Relaxed surfaces of HfO2 (Pbca)

Miller indices refer to the conventional cell with roughly a = 20.2 Å, b = 5.2 Å, c = 5.3 Å. A slab's termination, or an adsorbate's site, needn't be the most stable one. Unless it was free, the lattice is the bulk crystal's, which may come from another functional.

A (302) slab (80 Hf and 160 O atoms), relaxed in r2SCAN with the first 80 atoms held:
240
Lattice="5.1718 0 0 0 43.4739 0 0 0 27.0037" pbc="T T F"
O 3.894 10.585 11.347
O 3.864 32.322 11.347
O 1.716 13.991 11.414
O 0.87 35.728 11.414
Hf 2.369 4.277 11.48
Hf 0.217 26.014 11.48
Hf 4.959 1.33 11.62
Hf 2.799 23.067 11.62
Hf 4.955 17.734 11.885
Hf 2.803 39.471 11.885
O 3.464 2.656 12.105
O 1.255 6.017 12.112
Hf 2.799 12.384 12.091
O 4.294 24.393 12.105
O 1.331 27.754 12.112
Hf 4.959 34.121 12.091
O 3.917 5.587 12.428
O 1.708 8.947 12.435
Hf 0.213 20.957 12.448
O 3.841 27.324 12.428
O 0.878 30.684 12.435
Hf 2.373 42.694 12.448
Hf 2.369 15.606 12.654
Hf 0.217 37.343 12.654
Hf 0.213 10.273 12.92
Hf 2.373 32.01 12.92
Hf 2.803 7.327 13.06
O 4.302 19.35 13.125
Hf 4.955 29.064 13.06
O 3.455 41.087 13.125
O 1.278 1.018 13.193
O 1.308 22.755 13.193
O 3.464 13.993 13.298
O 4.294 35.73 13.298
O 3.864 0.518 13.389
O 3.894 22.255 13.389
O 1.716 3.936 13.487
O 4.302 8.635 13.516
O 3.841 16.889 13.532
O 1.331 17.419 13.472
O 0.87 25.673 13.487
O 3.455 30.372 13.516
O 3.917 38.626 13.532
O 1.255 39.156 13.472
O 1.278 12.052 13.615
O 1.308 33.789 13.615
O 1.708 20.314 13.706
O 0.878 42.051 13.706
O 3.864 11.552 13.811
O 3.894 33.289 13.811
Hf 0.217 5.244 13.944
O 0.87 14.958 13.878
Hf 2.369 26.98 13.944
O 1.716 36.695 13.878
Hf 2.799 2.297 14.084
Hf 4.959 24.034 14.084
Hf 2.803 18.701 14.349
Hf 4.955 40.438 14.349
O 4.294 3.623 14.569
O 1.331 6.983 14.576
Hf 4.959 13.351 14.555
O 3.464 25.36 14.569
O 1.255 28.72 14.576
Hf 2.799 35.088 14.555
Hf 0.213 0.187 14.912
O 3.841 6.554 14.892
O 0.878 9.914 14.899
Hf 2.373 21.924 14.912
O 3.917 28.291 14.892
O 1.708 31.651 14.899
Hf 0.217 16.573 15.118
Hf 2.369 38.31 15.118
Hf 2.373 11.24 15.384
Hf 0.213 32.977 15.384
Hf 4.955 8.294 15.524
Hf 2.803 30.031 15.524
O 3.455 20.317 15.589
O 4.302 42.054 15.589
O 1.308 1.985 15.657
O 1.278 23.722 15.657
O 1.768 6.907 7.335
O 0.818 28.644 7.335
O 4.126 4.077 7.528
O 3.631 25.814 7.528
O 3.992 17.584 7.658
O 3.765 39.321 7.658
O 3.866 11.965 7.997
O 3.891 33.702 7.997
Hf 2.915 5.479 8.214
Hf 0.505 8.209 8.202
Hf 4.843 27.216 8.214
Hf 2.081 29.946 8.202
O 1.621 2.042 8.361
Hf 4.999 19.03 8.413
O 1.129 20.736 8.42
O 0.965 23.779 8.361
Hf 2.759 40.767 8.413
O 1.457 42.473 8.42
O 3.82 20.692 8.451
O 3.937 42.429 8.451
O 4.333 6.761 8.645
O 4.137 15.051 8.606
O 3.424 28.498 8.645
O 3.621 36.788 8.606
O 1.389 9.985 8.716
Hf 2.908 13.462 8.694
O 1.651 15.313 8.7
O 1.197 31.722 8.716
Hf 4.85 35.199 8.694
O 0.935 37.05 8.7
Hf 0.144 3.255 8.949
O 1.618 18.315 8.94
Hf 2.442 24.992 8.949
O 0.968 40.052 8.94
O 4.071 9.412 9.02
O 3.686 31.149 9.02
O 1.048 12.9 9.092
O 1.538 34.637 9.092
Hf 2.619 0.523 9.153
Hf 2.952 16.75 9.161
Hf 5.139 22.26 9.153
Hf 4.806 38.487 9.161
O 1.349 4.952 9.511
Hf 5.046 11.22 9.465
O 1.237 26.689 9.511
Hf 2.712 32.957 9.465
O 4.217 1.716 9.623
O 3.54 23.453 9.623
Hf 2.391 20.14 9.879
Hf 0.195 41.877 9.879
O 3.848 4.663 10.045
O 1.156 7.752 9.98
O 3.91 26.4 10.045
O 1.429 29.489 9.98
Hf 0.319 14.735 10.088
Hf 2.266 36.472 10.088
O 3.943 18.536 10.151
O 3.815 40.273 10.151
Hf 2.515 9.323 10.413
O 3.979 13.048 10.436
Hf 0.071 31.06 10.413
O 3.779 34.785 10.436
O 1.316 0.131 10.724
Hf 4.966 6.314 10.65
O 1.27 21.868 10.724
Hf 2.792 28.051 10.65
O 0.866 2.963 11.007
O 3.867 16.064 11.02
O 3.856 21.308 10.984
O 1.72 24.7 11.007
O 3.891 37.801 11.02
O 3.902 43.045 10.984
O 3.574 7.678 11.114
O 1.218 16.464 11.066
O 4.183 29.415 11.114
O 1.368 38.201 11.066
O 1.315 11.087 11.16
O 1.271 32.824 11.16
O 1.02 19.376 11.309
O 1.566 41.113 11.309
O 4.152 14.931 15.695
O 3.606 36.668 15.695
O 3.901 1.483 15.843
O 3.857 23.22 15.843
O 0.989 4.892 15.89
O 3.954 17.843 15.937
O 1.597 26.629 15.89
O 3.804 39.58 15.937
O 3.452 9.607 15.997
O 1.316 13 16.019
O 1.305 18.243 15.983
O 4.306 31.344 15.997
O 1.27 34.737 16.019
O 1.281 39.98 15.983
O 3.902 12.44 16.28
O 3.856 34.177 16.28
Hf 2.38 6.257 16.354
Hf 0.206 27.994 16.354
Hf 5.101 3.247 16.591
O 1.193 21.259 16.568
Hf 2.656 24.984 16.591
O 1.393 42.996 16.568
O 1.229 15.771 16.853
Hf 4.852 19.573 16.916
O 1.357 37.508 16.853
Hf 2.905 41.31 16.916
O 3.742 4.819 17.024
O 1.262 7.907 16.958
O 4.015 26.556 17.024
O 1.324 29.644 16.958
Hf 2.781 14.167 17.124
Hf 4.977 35.904 17.124
O 1.632 10.854 17.38
O 0.954 32.591 17.38
Hf 2.46 1.351 17.539
O 3.935 7.618 17.492
Hf 0.126 23.087 17.539
O 3.823 29.355 17.492
Hf 2.22 17.557 17.843
Hf 0.366 39.294 17.843
Hf 0.033 12.047 17.851
O 4.124 21.408 17.911
Hf 2.553 33.784 17.851
O 3.634 43.145 17.911
O 1.485 3.158 17.984
O 1.101 24.895 17.984
Hf 2.73 9.315 18.054
O 3.553 15.992 18.064
Hf 5.028 31.052 18.054
O 4.204 37.729 18.064
O 3.975 2.585 18.288
O 3.521 18.994 18.304
Hf 2.264 20.845 18.309
O 3.783 24.322 18.288
O 4.237 40.731 18.304
Hf 0.322 42.582 18.309
O 1.747 5.809 18.359
O 1.035 19.256 18.397
O 0.839 27.546 18.359
O 1.551 40.993 18.397
O 4.207 10.528 18.642
O 1.351 13.616 18.553
O 4.043 13.571 18.584
Hf 0.173 15.277 18.59
O 3.551 32.265 18.642
O 3.715 35.308 18.584
O 1.235 35.353 18.553
Hf 2.413 37.014 18.59
Hf 3.091 4.361 18.802
Hf 0.329 7.092 18.79
Hf 4.667 26.098 18.802
Hf 2.257 28.829 18.79
O 1.28 0.606 19.006
O 1.305 22.343 19.006
O 1.179 16.723 19.346
O 1.407 38.46 19.346
O 1.54 8.493 19.476
O 1.045 30.23 19.476
O 4.354 5.663 19.668
O 3.403 27.4 19.668

A (201) slab (48 Hf and 96 O atoms), relaxed in r2SCAN with the first 62 atoms held:
144
Lattice="5.1718 0 0 0 22.8372 0 0 0 29.6414" pbc="T T F"
Hf 2.803 6.51 11.924
O 0.87 14.185 11.914
O 1.278 11.268 11.965
Hf 2.803 17.957 11.978
O 4.302 7.859 12.236
O 3.864 10.792 12.214
Hf 2.373 21.221 12.191
O 1.278 0.253 12.737
O 1.716 3.185 12.715
Hf 4.959 12.66 12.76
Hf 0.217 4.534 13.027
Hf 0.217 15.924 12.973
O 3.455 19.697 13.037
O 3.864 22.614 12.986
Hf 2.799 1.62 13.485
O 1.331 6.332 13.468
O 0.878 9.28 13.473
O 0.878 20.718 13.51
O 1.255 17.815 13.589
O 3.917 17.294 13.707
O 4.294 2.991 13.823
O 3.841 5.939 13.828
Hf 2.373 10.651 13.812
O 4.294 14.391 13.787
Hf 4.955 7.737 14.269
O 1.308 12.495 14.311
O 1.716 15.412 14.259
Hf 4.955 19.184 14.324
Hf 0.213 22.449 14.536
O 3.455 9.087 14.582
O 3.894 12.019 14.56
O 1.308 1.48 15.082
O 0.87 4.412 15.06
Hf 2.799 13.887 15.106
O 3.894 1.004 15.331
Hf 2.369 17.152 15.318
Hf 2.369 5.761 15.372
O 4.302 20.924 15.382
Hf 4.959 2.848 15.83
O 1.255 7.559 15.813
O 1.708 10.508 15.818
O 1.331 19.042 15.935
O 1.708 21.945 15.855
O 3.464 15.618 16.132
O 3.841 18.521 16.052
O 3.464 4.218 16.168
O 3.917 7.166 16.174
Hf 0.213 11.878 16.157
Hf 2.803 8.964 16.614
O 0.87 16.639 16.605
O 1.278 13.722 16.656
Hf 2.803 20.411 16.669
Hf 2.373 0.838 16.881
O 4.302 10.314 16.927
O 3.864 13.246 16.905
O 1.278 2.707 17.427
O 1.716 5.639 17.405
Hf 4.959 15.114 17.451
O 3.864 2.231 17.676
Hf 0.217 6.989 17.718
Hf 0.217 18.379 17.663
O 3.455 22.151 17.727
O 3.801 17.375 7.798
O 1.732 0.797 7.87
O 1.517 20.605 8.223
O 3.988 20.556 8.247
Hf 2.799 18.894 8.397
Hf 0.406 2.123 8.597
O 0.877 6.811 8.607
O 3.92 11.829 8.728
Hf 2.696 22.187 8.822
O 1.398 3.876 8.851
O 3.646 14.958 9.019
O 0.999 18.243 8.977
O 4.29 0.635 9.147
O 4.051 3.562 9.137
O 0.96 15.222 9.067
Hf 2.232 8.109 9.31
Hf 4.876 13.385 9.276
Hf 4.836 16.702 9.387
Hf 5.141 5.319 9.575
O 1.28 9.928 9.637
O 1.566 12.866 9.726
Hf 0.24 20.157 9.719
O 3.476 6.589 9.843
O 3.778 9.398 9.994
O 3.845 18.587 10.177
Hf 2.745 11.229 10.268
O 1.056 1.871 10.42
O 1.33 21.942 10.393
Hf 2.282 14.787 10.517
Hf 2.53 3.405 10.602
O 3.91 21.445 10.693
O 3.792 13.156 11.047
O 1.289 5.11 11.129
O 1.562 7.905 11.14
Hf 4.942 0.401 11.192
O 1.585 19.527 11.227
O 3.893 16.214 11.302
O 1.364 16.613 11.292
Hf 0.129 9.448 11.405
O 3.545 1.818 11.492
O 3.942 4.742 11.496
O 1.356 8.757 18.145
O 0.959 11.68 18.149
Hf 2.715 4.05 18.236
O 3.95 19.723 18.349
O 1.307 20.121 18.339
Hf 2.356 13.097 18.45
O 4.171 16.809 18.414
O 4.148 5.594 18.501
O 3.875 8.388 18.513
O 1.206 0.342 18.594
O 1.324 14.891 18.949
Hf 5.116 10.093 19.039
Hf 4.868 21.549 19.125
O 3.642 11.628 19.222
O 3.916 14.394 19.248
Hf 0.159 2.269 19.374
O 1.259 17.749 19.465
O 1.192 4.1 19.648
O 0.89 6.91 19.799
O 4.152 0.632 19.916
Hf 2.826 16.178 19.922
O 3.866 3.571 20.005
Hf 2.555 8.179 20.066
Hf 4.818 5.389 20.331
Hf 2.25 19.634 20.254
Hf 2.29 0.113 20.365
O 1.465 9.937 20.504
O 1.705 12.864 20.494
O 3.546 21.114 20.575
O 1.06 21.378 20.623
O 3.585 18.092 20.664
O 3.984 9.623 20.79
Hf 0.111 14.149 20.82
O 1.334 1.669 20.914
O 3.463 6.688 21.034
Hf 2.992 11.376 21.045
Hf 0.213 17.442 21.244
O 4.103 15.73 21.418
O 1.402 15.78 21.394
O 4.318 12.701 21.771
O 1.215 18.961 21.843

A (201) slab (80 Hf and 160 O atoms), relaxed in r2SCAN with the first 62 atoms held:
240
Lattice="5.1718 0 0 0 22.8372 0 0 0 39.0225" pbc="T T F"
Hf 2.803 8.964 16.614
O 0.87 16.639 16.605
O 1.278 13.722 16.656
Hf 2.803 20.411 16.669
Hf 2.373 0.838 16.881
O 4.302 10.314 16.927
O 3.864 13.246 16.905
O 1.278 2.707 17.427
O 1.716 5.639 17.405
Hf 4.959 15.114 17.451
O 3.864 2.231 17.676
Hf 0.217 6.989 17.718
Hf 0.217 18.379 17.663
O 3.455 22.151 17.727
O 0.878 0.335 18.2
Hf 2.799 4.075 18.175
O 1.331 8.787 18.158
O 0.878 11.735 18.164
O 1.255 20.269 18.28
O 3.917 19.748 18.397
O 4.294 5.445 18.514
O 3.841 8.393 18.519
Hf 2.373 13.105 18.502
O 4.294 16.845 18.477
O 1.716 17.866 18.95
Hf 4.955 10.191 18.96
O 1.308 14.949 19.001
Hf 4.955 21.639 19.014
Hf 0.213 2.066 19.226
O 3.455 11.541 19.272
O 3.894 14.473 19.25
O 1.308 3.934 19.772
O 0.87 6.866 19.75
Hf 2.799 16.342 19.796
O 3.894 3.458 20.021
Hf 2.369 19.606 20.008
O 4.302 0.541 20.073
Hf 2.369 8.216 20.063
O 1.708 1.562 20.545
Hf 4.959 5.302 20.52
O 1.255 10.014 20.504
O 1.708 12.962 20.509
O 1.331 21.496 20.625
O 3.841 20.976 20.743
Hf 0.213 14.332 20.847
O 3.464 18.072 20.822
O 3.464 6.673 20.859
O 3.917 9.621 20.864
Hf 2.803 11.419 21.305
O 1.278 16.176 21.346
O 0.87 19.093 21.295
Hf 2.803 0.028 21.359
Hf 2.373 3.293 21.572
O 4.302 12.768 21.617
O 3.864 15.7 21.595
O 1.278 5.161 22.118
O 1.716 8.093 22.096
Hf 4.959 17.569 22.141
O 3.455 1.768 22.418
O 3.864 4.685 22.367
Hf 0.217 9.443 22.408
Hf 0.217 20.833 22.354
O 3.776 17.381 7.74
O 1.739 0.797 7.87
O 1.487 20.62 8.231
O 3.959 20.568 8.22
Hf 2.762 18.899 8.337
Hf 0.425 2.113 8.608
O 0.933 6.786 8.62
O 3.872 11.806 8.642
Hf 2.695 22.184 8.834
O 1.434 3.864 8.856
O 3.611 14.943 8.943
O 0.927 15.209 9.045
O 0.97 18.249 8.964
O 4.086 3.576 9.146
O 4.288 0.652 9.154
Hf 4.855 13.374 9.156
Hf 4.79 16.694 9.34
Hf 2.274 8.066 9.373
Hf 0.029 5.31 9.598
O 1.304 9.888 9.65
O 1.526 12.854 9.731
Hf 0.199 20.154 9.709
O 3.545 6.568 9.905
O 3.806 9.395 10.004
O 3.771 18.596 10.109
Hf 2.76 11.237 10.228
O 1.082 1.865 10.432
O 1.316 21.937 10.406
Hf 2.27 14.767 10.486
Hf 2.571 3.397 10.589
O 3.885 21.469 10.674
O 3.868 13.163 10.938
O 1.351 5.095 11.147
Hf 4.947 0.394 11.207
O 1.584 7.859 11.19
O 3.822 16.218 11.22
O 1.279 16.601 11.24
O 1.494 19.539 11.254
Hf 0.148 9.435 11.393
O 3.573 1.826 11.506
O 4.007 4.703 11.542
O 1.283 11.241 11.945
Hf 2.705 17.964 11.923
Hf 2.888 6.441 11.999
O 0.995 14.172 12.009
O 3.845 10.871 12.163
Hf 2.352 21.218 12.195
O 4.268 7.868 12.283
O 1.776 3.189 12.702
Hf 4.994 12.635 12.727
O 1.279 0.246 12.763
Hf 0.186 15.911 12.906
O 3.557 19.68 12.854
O 3.864 22.625 13.009
Hf 0.29 4.496 13.065
Hf 2.816 1.643 13.489
O 1.378 6.306 13.501
O 0.894 9.268 13.454
O 4.108 14.372 13.546
O 3.868 17.297 13.641
O 1.244 17.823 13.559
O 0.948 20.717 13.601
Hf 2.367 10.638 13.779
O 4.327 2.981 13.853
O 3.891 5.921 13.87
Hf 4.975 7.756 14.27
O 1.293 12.492 14.285
O 1.598 15.413 14.311
Hf 4.939 19.182 14.296
O 3.903 12.041 14.541
O 3.474 9.103 14.586
Hf 0.221 22.454 14.557
O 1.322 1.476 15.089
O 0.909 4.387 15.088
Hf 2.782 13.891 15.072
Hf 2.347 17.142 15.293
O 4.242 20.916 15.321
O 3.901 0.998 15.35
Hf 2.391 5.768 15.389
O 1.267 7.564 15.82
O 1.709 10.514 15.804
Hf 4.966 2.844 15.85
O 1.325 19.037 15.928
O 1.673 21.941 15.904
O 3.507 15.609 16.048
O 3.842 18.513 16.025
O 3.484 4.223 16.183
O 3.923 7.177 16.182
Hf 0.208 11.871 16.153
O 1.337 11.23 22.841
O 0.898 14.185 22.839
Hf 2.794 6.537 22.869
O 0.921 2.799 22.975
O 1.256 22.731 22.997
O 4.259 19.303 23.118
O 3.911 22.208 23.095
O 4.295 7.894 23.219
O 3.853 10.844 23.202
Hf 2.38 15.563 23.172
Hf 4.977 12.64 23.634
Hf 4.933 1.265 23.73
O 1.315 17.409 23.672
O 1.656 20.328 23.702
O 3.495 14.02 23.935
O 3.907 16.932 23.934
Hf 0.196 4.516 23.95
O 0.888 9.304 24.436
O 1.317 6.367 24.482
Hf 2.807 18.791 24.465
O 4.184 2.994 24.712
O 3.879 5.915 24.738
Hf 2.354 22.063 24.726
Hf 2.389 10.651 24.752
Hf 4.953 7.77 25.243
O 1.305 12.487 25.152
O 1.741 15.426 25.169
O 1.282 1.111 25.382
O 3.534 20.527 25.421
O 3.83 0.584 25.464
O 1.522 4.036 25.477
O 3.964 12.101 25.522
Hf 0.23 16.765 25.534
O 3.48 9.139 25.569
Hf 2.876 13.911 25.957
O 1.278 18.619 26.014
Hf 2.772 2.496 26.117
O 0.971 21.564 26.168
Hf 2.408 5.772 26.295
O 4.362 15.218 26.32
O 3.865 18.161 26.259
O 1.682 10.539 26.74
Hf 4.938 20.026 26.827
O 1.259 7.536 26.859
O 3.581 4.235 27.014
Hf 0.302 11.966 27.024
Hf 0.12 0.444 27.099
O 3.869 7.166 27.077
O 1.421 13.704 27.48
O 0.987 16.581 27.516
Hf 2.734 8.972 27.629
O 3.865 1.806 27.782
O 1.236 2.189 27.803
O 4.17 10.548 27.833
Hf 2.361 18.013 27.816
O 4.08 21.706 27.768
O 3.937 13.313 27.875
O 1.282 5.244 28.084
O 1.299 19.775 28.348
Hf 5.157 15.01 28.433
Hf 4.856 3.64 28.536
O 3.668 16.542 28.591
O 3.902 19.307 28.616
Hf 0.174 7.17 28.794
O 1.185 22.648 28.913
O 1.22 9.012 29.019
O 0.959 11.839 29.118
O 4.112 5.553 29.291
Hf 2.785 21.09 29.314
O 3.889 8.52 29.373
Hf 2.615 13.097 29.425
Hf 4.86 10.341 29.649
Hf 2.204 1.713 29.682
Hf 2.269 5.033 29.867
O 1.5 14.832 29.876
O 1.702 17.755 29.868
O 3.513 3.198 29.977
O 3.556 0.158 30.058
O 1.025 3.464 30.079
O 4.02 14.544 30.166
Hf 0.109 19.06 30.189
O 1.286 6.601 30.38
O 3.519 11.621 30.403
Hf 3.011 16.294 30.415
Hf 0.176 22.345 30.686
O 4.073 20.624 30.792
O 1.373 20.677 30.802
O 4.325 17.61 31.152
O 1.19 1.026 31.283
